Relaxed structures: amorphous In42Si28Al15Sn15 oxide

A learned potential made each cell by melting and quenching, and DFT then relaxed it at 0 K.

A cell of the glass, with its volume free (Al5In15O62Si10Sn6), relaxed in r2SCAN+rVV10:
98
Lattice="10.8376 0 0 0 10.8376 0 0 0 10.8376" pbc="T T T"
O 10.075 3.367 0.104
O 3.876 3.468 0.114
Al 2.539 7.492 0.172
Sn 4.366 9.91 0.315
O 6.665 4.588 0.35
O 4.715 1.131 0.523
O 1.707 2.319 0.472
O 2.839 5.788 0.507
Si 8.396 7.785 0.636
Si 0.089 2.081 0.658
In 10.158 5.407 1.021
O 6.943 7.814 1.291
O 2.494 8.765 1.376
Sn 2.609 3.982 1.617
O 7.219 10.791 1.597
O 7.082 2.394 1.717
O 9.643 7.416 1.694
Si 7.139 3.983 1.818
Al 5.827 1.026 1.923
O 10.546 1.898 2.249
O 4.911 10.107 2.212
O 8.641 4.507 2.257
O 0.801 4.627 2.289
In 8.747 0.864 2.511
O 5.956 4.529 2.791
In 6.757 9.177 2.855
O 3.056 2.474 2.972
Si 2.306 8.688 2.974
O 3.386 5.107 3.229
O 1.192 7.497 3.324
O 8.829 9.832 3.454
O 1.489 9.983 3.536
In 10.128 3.567 3.632
In 5.145 6.308 3.615
O 3.725 8.062 3.589
In 10.147 8.335 3.594
O 5.649 1.54 3.69
In 4.64 3.36 4.064
O 6.831 7.36 4.057
O 8.576 2.2 4.184
In 2.031 1.024 4.326
In 1.696 5.686 4.304
O 10.547 5.369 4.679
O 0.905 2.786 4.76
O 6.227 9.662 4.957
O 3.631 10.678 4.986
O 5.152 5.016 5.312
Sn 5.404 0.625 5.463
O 9.374 7.894 5.484
In 4.111 8.741 5.532
O 2.856 6.71 5.723
Si 8.294 2.17 5.814
Sn 7.376 8.161 5.885
O 4.385 2.382 6.026
O 7.703 3.653 6.123
O 7.154 1.11 6.337
O 9.671 1.739 6.475
In 9.765 6.02 6.489
O 1.684 0.923 6.56
O 5.51 7.678 6.677
Sn 0.611 2.631 6.782
Sn 6.367 4.899 6.849
O 7.715 6.302 6.773
O 2.349 3.769 7.068
Si 2.638 7.032 7.291
O 2.871 8.681 7.342
O 4.958 10.681 7.328
Si 3.741 3.037 7.396
O 10.412 4.283 7.423
O 1.137 6.529 7.616
O 7.728 9.119 7.692
In 2.867 10.772 7.927
O 4.968 3.995 8.017
In 6.805 0.141 8.357
O 3.664 6.432 8.374
O 9.826 7.342 8.371
O 10.275 10.287 8.478
O 3.496 2.005 8.635
In 5.349 8.034 8.707
Al 9.189 8.943 8.712
O 10.794 2.179 8.777
O 8.259 4.327 9.007
Si 0.35 6.758 9.038
Al 9.997 3.849 9.132
Si 9.892 0.824 9.214
O 8.321 1.184 9.164
O 6.204 6.047 9.168
O 5.847 9.759 9.75
O 0.064 5.354 9.806
In 4.315 5.132 9.867
Si 7.44 5.298 9.961
O 1.147 7.72 10.013
O 2.893 10.813 10.025
Al 3.327 1.775 10.435
O 4.113 8.011 10.424
O 8.758 8.897 10.395
O 8.495 6.323 10.647
O 10.366 0.73 10.807

A cell of the glass, with its volume free (Al6In16O63Si10Sn5), relaxed in r2SCAN+rVV10:
100
Lattice="10.7633 0 0 0 10.7633 0 0 0 10.7633" pbc="T T T"
O 3.021 7.216 0.02
O 4.466 1.275 0.145
Al 3.999 5.742 0.073
O 5.607 6.431 0.144
O 0.545 5.77 0.164
Si 2.85 1.747 0.544
O 1.585 2.892 0.579
O 5.992 10.114 0.685
O 9.615 0.565 0.804
In 4.521 8.513 0.814
O 1.973 0.294 0.873
O 10.642 7.961 1.28
O 3.199 5.214 1.517
Sn 1.702 6.775 1.521
O 8.314 3.299 1.55
Sn 5.345 1.163 1.934
O 5.739 3.238 1.95
O 3.394 2.099 2.138
O 2.715 8.638 2.226
O 8.53 9.256 2.276
O 7.223 0.802 2.534
In 9.413 1.808 2.483
Si 7.13 3.911 2.52
O 7.048 5.479 2.602
Si 9.818 8.277 2.637
O 5.334 7.912 2.688
Sn 1.625 10.291 2.699
In 3.859 4.023 2.99
O 0.563 1.125 3.215
O 1.26 6.138 3.287
O 4.635 0.058 3.436
Si 7.78 10.276 3.363
O 9.159 7.041 3.465
O 0.159 9.087 3.531
In 6.969 7.173 3.739
O 10.3 3.416 3.78
O 8.946 0.359 4.144
O 7.299 3.308 4.067
In 4.177 8.798 4.113
In 10.396 5.442 4.255
O 4.351 5.571 4.335
O 6.996 9.351 4.395
O 4.682 2.845 4.52
Al 0.489 2.195 4.59
O 2.4 10.142 4.559
O 2.123 2.473 5.141
In 3.941 0.902 5.228
Si 6.142 3.119 5.204
O 2.919 7.562 5.3
In 1.097 8.669 5.501
Si 3.441 6.044 5.573
Al 9.304 0.242 5.838
O 2.219 4.934 5.788
O 0.214 6.862 5.833
O 7.157 7.209 5.848
O 6.182 1.732 6.034
O 10.336 1.67 6.042
O 4.82 9.431 6.14
O 6.256 4.359 6.269
O 9.702 4.87 6.316
Si 2.235 3.463 6.429
O 10.178 9.616 6.366
In 6.801 9.067 6.773
O 7.953 0.066 6.903
O 2.944 0.524 6.999
In 7.835 5.631 6.965
O 4.182 6.134 7.022
Si 10.608 6.027 7.174
O 3.616 3.161 7.288
O 1.018 3.11 7.451
Si 10.325 2.28 7.727
O 8.711 2.685 7.675
O 1.487 8.866 7.664
In 3.463 9.287 7.731
Sn 6.996 1.575 7.885
Sn 5.035 4.671 8.038
Al 0.001 9.733 8.041
O 9.396 6.719 8.06
Al 3.528 1.596 8.222
O 1.002 5.632 8.186
O 10.687 0.746 8.357
O 5.133 0.959 8.415
O 6.499 6.16 8.547
O 6.367 3.382 8.793
O 6.667 9.617 8.856
O 10.333 2.995 9.426
O 9.982 9.183 9.5
O 2.48 1.616 9.58
O 3.675 4.623 9.551
In 1.368 4.277 9.733
O 4.05 9.485 9.672
O 7.544 1.219 9.833
Al 5.409 10.62 9.79
In 8.227 3.235 10.094
Si 7.035 6.412 10.119
In 9.92 7.099 10.11
O 8.18 5.274 10.341
In 0.385 1.199 10.39
In 8.178 9.948 10.441
O 7.898 7.734 10.527

A cell of the glass, with its volume free (Al5In15O62Si11Sn5), relaxed in r2SCAN+rVV10:
98
Lattice="10.6902 0 0 0 10.6902 0 0 0 10.6902" pbc="T T T"
O 5.172 0.745 0.054
O 5.122 8.689 0.213
O 2.491 6.011 0.316
Al 4.021 7.204 0.281
O 5.251 5.896 0.618
In 6.814 9.915 0.737
Sn 3.758 10.047 0.83
Al 8.971 7.03 0.917
Si 1.83 4.663 0.963
O 8.435 8.742 1.003
O 0.723 9.664 1.166
Al 8.404 2.371 1.324
O 8.517 0.64 1.386
O 3.204 8.161 1.584
O 6.793 2.912 1.703
O 2.897 3.931 1.869
O 0.59 5.239 1.863
O 8.655 5.479 1.898
O 3.166 0.852 2
Sn 9.654 9.822 2.261
In 5.033 1.863 2.415
O 9.729 3.115 2.351
O 10.101 7.697 2.39
In 1.395 7.81 2.392
O 5.871 10.606 2.481
In 6.521 4.768 2.607
Si 9.907 4.783 2.643
O 0.274 0.537 3.099
Al 10.684 2.193 3.518
O 6.75 6.591 3.508
O 4.927 3.621 3.617
O 2.165 9.315 3.81
Sn 2.332 0.643 3.865
In 2.937 4.475 3.899
O 8.506 9.586 3.921
O 1.629 2.645 3.974
O 10.191 4.808 4.195
O 1.792 6.479 4.195
O 7.678 3.964 4.307
O 4.258 1.04 4.477
O 5.184 8.65 4.505
In 6.51 10.3 4.459
O 4.342 6.211 4.569
Si 5.705 7.107 4.581
O 9.58 2.014 4.857
In 3.14 7.984 4.93
O 6.918 1.58 5.112
Si 8.118 2.661 5.168
Al 8.904 8.717 5.43
O 8.947 6.952 5.501
In 0.201 6.217 5.581
O 1.452 0.56 5.677
In 5.046 2.614 5.702
O 10.667 8.862 5.737
O 3.388 4.033 5.966
In 7.749 5.358 5.974
O 6.245 6.94 6.148
O 7.521 9.52 6.311
O 0.859 4.393 6.453
Si 0.74 10.06 6.52
In 0.164 2.273 6.62
O 8.484 3.286 6.633
O 6.059 4.276 6.655
O 3.473 7.514 6.907
O 10.213 0.297 7.135
In 4.613 5.645 7.139
Si 2.252 3.912 7.176
O 1.919 9.428 7.458
O 4.728 1.829 7.564
O 1.95 2.457 7.719
O 0.145 6.749 7.724
In 6.509 8.309 7.831
Si 3.264 8.729 8.037
O 4.654 9.575 8.002
O 8.592 5.435 8.091
O 2.828 5.05 8.215
O 8.602 8.086 8.222
O 10.132 2.899 8.508
In 8.825 10.326 8.503
Si 9.42 6.761 8.638
O 7.565 1.543 8.718
Sn 8.103 3.473 8.659
Sn 5.632 0.731 8.795
O 5.614 6.602 8.796
In 1.507 6.39 9.204
O 6.936 9.877 9.241
O 3.058 7.831 9.398
O 10.527 9.773 9.451
O 6.564 4.234 9.659
Si 10.65 2.782 10.035
Si 6.338 5.793 10.068
O 10.15 6.689 10.139
O 2.452 10.377 10.056
O 1.083 3.911 10.398
O 7.662 6.594 10.441
Si 0.869 10.469 10.438
O 0.449 1.373 10.611
O 9.116 3.156 10.6

A cell of the glass, with its volume free (Al6In16O65Si10Sn6), relaxed in r2SCAN+rVV10:
103
Lattice="10.8669 0 0 0 10.8669 0 0 0 10.8669" pbc="T T T"
In 5.622 7.535 0.003
O 0.103 7.857 0.295
O 5.792 0.552 0.501
O 10.428 1.275 0.517
O 4.362 3.955 0.515
O 3.412 7.382 0.461
O 2.344 2.091 0.606
O 7.616 7.702 0.72
Si 5.768 4.681 0.805
O 2.474 9.97 0.816
Sn 9.304 8.713 1.053
O 10.034 5.328 1.172
O 6.927 3.647 1.289
Al 3.231 3.292 1.631
In 9.272 3.272 1.565
In 1.092 6.136 1.623
O 5.225 9.032 1.573
In 1.121 0.512 1.692
Al 3.339 8.695 1.742
Si 6.184 10.332 1.719
O 5.771 5.983 1.775
O 7.829 10.101 1.858
O 2.311 4.552 2.393
In 7.717 6.494 2.435
O 10.44 10.168 2.57
O 4.233 2.375 2.729
O 8.421 1.717 2.757
In 6.391 2.309 2.764
O 2.028 7.712 2.822
O 9.401 7.769 2.784
O 5.874 0.263 3.104
Al 8.862 0.066 3.184
O 8.429 4.746 3.242
O 10.647 3.399 3.311
O 3.466 9.571 3.368
O 1.755 1.147 3.677
O 0.206 5.905 3.747
In 3.866 0.626 3.795
Si 9.924 4.72 3.89
In 0.181 8.358 3.898
O 7.056 7.406 4.209
Al 3.007 8.2 4.345
In 1.862 4.517 4.396
O 6.208 3.225 4.595
O 4.278 7.107 4.59
O 8.512 10.215 4.757
O 10.474 0.904 5.212
Si 1.138 1.4 5.224
O 3.679 4.188 5.232
Si 5.753 6.997 5.184
O 1.763 8.674 5.444
O 4.403 1.575 5.525
Si 4.843 3.179 5.508
O 9.496 4.771 5.491
O 9.993 7.826 5.562
O 1.314 2.933 5.727
Sn 8.088 8.498 5.716
In 7.533 4.119 5.934
O 6.089 5.61 5.865
O 6.06 8.332 6.146
O 1.365 5.599 6.197
O 2.017 0.547 6.302
O 8.288 2.183 6.731
Sn 10.378 6.177 6.725
Sn 9.366 0.338 6.772
Al 1.923 9.706 6.927
O 5.407 3.214 7.045
O 8.4 6.85 7.077
O 3.789 9.836 7.13
O 8.064 9.762 7.339
O 0.121 9.862 7.391
In 4.026 0.997 7.502
In 1.657 4.059 7.563
O 10.27 4.499 8.036
In 5.718 9.244 7.976
O 7.289 4.784 8.095
O 3.464 5.211 8.379
Si 7.657 6.377 8.472
O 0.384 6.784 8.464
O 5.847 0.421 8.619
O 9.881 1.145 8.641
In 8.603 3.028 8.576
Sn 5.137 4.125 8.797
O 6.46 7.423 8.789
O 2.093 8.75 8.86
O 3.792 2.524 9.021
O 1.239 2.813 9.103
In 10.821 8.678 9.103
O 2.542 0.458 9.35
In 2.531 6.728 9.478
O 6.413 2.737 9.598
O 8.8 6.484 9.593
Si 2.418 2.02 9.816
O 4.665 9.118 9.777
Si 6.416 1.156 9.961
Sn 10.326 5.276 10.009
Al 3.052 9.766 9.981
Si 9.555 0.671 10.16
O 5.936 5.392 10.188
O 7.986 0.983 10.312
O 9.593 9.9 10.261
O 9.306 3.547 10.375
O 1.41 5.342 10.527

A cell of the glass, with its volume free (Al5In15O62Si10Sn6), relaxed in r2SCAN+rVV10:
98
Lattice="10.8485 0 0 0 10.8485 0 0 0 10.8485" pbc="T T T"
O 2.724 0.899 0.031
In 3.332 8.479 0.028
Al 6.54 3.245 0.182
O 4.795 10.082 0.301
O 5.165 2.116 0.41
Si 6.263 9.367 0.395
O 6.224 4.877 0.627
In 10.714 9.198 0.553
O 9.519 4.402 0.652
O 1.209 5.281 0.682
O 0.314 0.523 0.923
O 7.77 2.2 1.029
Si 2.765 5.437 0.977
O 8.205 6.692 1.028
O 6.076 7.926 1.15
O 7.259 10.396 1.143
In 9.979 2.27 1.177
Si 1.896 0.465 1.385
O 3.203 6.93 1.358
O 2.147 9.722 1.71
Si 9.142 5.559 1.751
Si 7.398 0.909 2.01
In 4.269 2.508 2.223
O 3.331 4.465 2.179
O 9.945 9.263 2.423
O 2.404 1.578 2.474
O 8.888 0.82 2.691
O 10.354 6.087 2.658
In 6.819 6.736 2.746
O 7.994 4.904 2.78
O 6.149 1.211 2.984
O 10.541 2.95 3.016
Si 9.814 10.508 3.467
In 1.745 9.043 3.713
O 0.495 0.168 3.811
O 4.965 3.456 3.925
O 5.225 6.409 3.999
In 9.028 3.779 4.119
Sn 3.656 5.081 4.098
O 2.489 6.881 4.239
In 1.191 2.183 4.309
O 3.31 10.161 4.328
O 1.729 4.272 4.408
Sn 0.58 6.029 4.432
O 7.489 7.746 4.425
O 0.193 8.02 4.609
O 8.998 10.25 4.822
In 5.976 1.976 4.995
O 8.016 2.331 5.148
O 3.161 1.897 5.311
O 9.845 5.157 5.316
Si 3.55 0.304 5.546
In 9.189 8.357 5.482
Sn 6.071 7.174 5.725
O 5.144 0.27 5.998
O 10.465 2.314 6.041
O 3.893 5.128 6.077
O 7.021 5.59 6.313
Si 8.919 2.189 6.544
O 0.986 6.094 6.511
O 4.52 8.139 6.495
In 2.818 6.965 6.575
O 2.661 10.805 6.823
O 5.921 2.785 7.003
In 10.819 4.388 7.111
O 7.025 8.566 7.078
In 3.736 3.337 7.184
O 9.56 7.573 7.318
O 8.756 3.629 7.39
O 1.538 8.608 7.397
O 8.187 1.082 7.46
O 1.668 3.286 7.777
In 5.351 9.678 7.764
Sn 6.956 4.57 7.956
Si 2.126 9.944 8.068
Al 6.738 1.71 8.225
O 4.956 4.786 8.423
O 2.773 6.428 8.619
In 0.468 7.313 8.642
Sn 8.165 7.968 8.655
O 1.036 0.067 8.796
O 3.661 1.919 8.826
O 3.515 9.68 8.942
O 5.802 0.485 8.983
O 10.625 5.388 8.978
Sn 1.704 1.882 9.217
O 7.433 6.161 9.22
Si 4.036 5.756 9.348
O 7.025 3.064 9.353
O 6.779 8.966 9.749
O 9.664 8.389 9.837
O 4.947 6.96 9.954
Al 4.431 0.845 10.137
O 0.311 2.819 10.285
O 1.36 8.365 10.275
Al 0.098 4.58 10.453
O 3.486 4.772 10.513
Al 6.534 6.46 10.797

A cell of the glass, with its volume free (Al6In16O65Si11Sn5), relaxed in r2SCAN+rVV10:
103
Lattice="11.0474 0 0 0 11.0474 0 0 0 11.0474" pbc="T T T"
O 3.4 6.877 0.026
O 8.992 7.795 0.045
In 3.734 4.867 0.081
O 3.244 0.429 0.246
O 5.293 8.863 0.181
O 0.383 9.308 0.195
In 7.748 0.847 0.272
O 6.412 2.561 0.539
O 1.877 3.967 0.642
O 5.742 6.366 0.651
Al 4.483 7.689 1.215
Sn 7.679 6.342 1.286
O 2.722 8.642 1.401
O 1.096 1.397 1.56
In 1.684 10.473 1.559
O 9.666 5.959 1.873
Al 5.944 3.42 2.016
O 4.275 4.03 2.017
O 7.234 8.12 1.955
O 7.485 10.879 2.141
O 7.289 4.605 2.262
O 9.017 1.945 2.595
O 1.403 6.105 2.613
In 2.068 4.061 2.72
Al 10.855 1.588 2.841
O 0.101 3.392 2.844
O 10.653 10.775 2.764
In 9.224 4.085 2.945
Si 10.869 6.49 2.885
O 10.984 8.131 2.938
Si 7.435 9.391 2.86
O 4.507 7.572 3.04
Al 7.626 1.163 3.338
O 6.134 2.155 3.322
In 2.388 7.939 3.397
O 2.178 9.994 3.526
Si 10.35 9.479 3.666
O 8.764 9.222 3.753
O 6.13 9.55 3.808
O 10.372 5.799 4.234
Si 5.485 8.103 4.28
O 0.476 1.519 4.54
O 2.709 2.954 4.513
O 6.676 7.089 4.621
In 4.6 1.975 4.832
O 8.755 3.852 4.937
O 8.008 0.644 4.974
O 1.918 7.237 5.212
O 10.94 9.578 5.18
In 1.668 10.837 5.295
O 3.827 0.206 5.381
Si 1.368 2.551 5.504
O 4.634 8.44 5.599
O 6.008 2.927 6.027
O 0.717 3.95 5.954
Sn 10.056 4.952 6.027
In 8.064 2.491 6.274
Si 7.758 10.79 6.388
O 9.412 6.759 6.524
In 7.378 7.219 6.54
O 8.256 9.268 6.53
O 1.767 1.479 6.665
Si 2.249 7.672 6.7
O 6.211 11.015 6.659
O 2.472 9.34 6.837
Sn 4.535 10.019 6.847
O 6.613 5.366 6.97
In 10.302 8.676 7.005
Si 5.751 4.073 7.193
O 4.116 4.177 7.151
O 8.539 0.78 7.408
O 3.437 6.792 7.364
O 9.35 3.62 7.476
O 0.902 7.35 7.598
O 11.016 10.478 7.852
Si 3.443 5.342 8.099
O 3.917 0.307 8.4
O 6.495 3.316 8.495
O 5.119 8.945 8.485
In 1.862 10.9 8.488
O 1.974 5.028 8.658
O 7.542 7.309 8.725
In 9.985 0.832 8.976
O 9.967 5.761 8.988
Al 0.672 6.176 8.987
O 9.876 8.332 9.077
O 4.644 5.472 9.222
In 8.484 3.993 9.308
O 0.902 1.372 9.599
Si 8.918 6.93 9.594
In 5.374 2.089 9.746
In 5.634 7.277 9.663
O 2.587 9.282 9.745
O 3.635 3.017 10.021
O 6.148 0.251 10.089
O 8.916 2.171 10.143
Sn 4.415 10.182 10.064
O 8.078 5.626 10.486
O 0.798 6.865 10.513
O 9.202 10.506 10.516
Si 9.975 9.066 10.583
Al 1.954 8.048 10.904
Sn 2.09 2.119 10.983
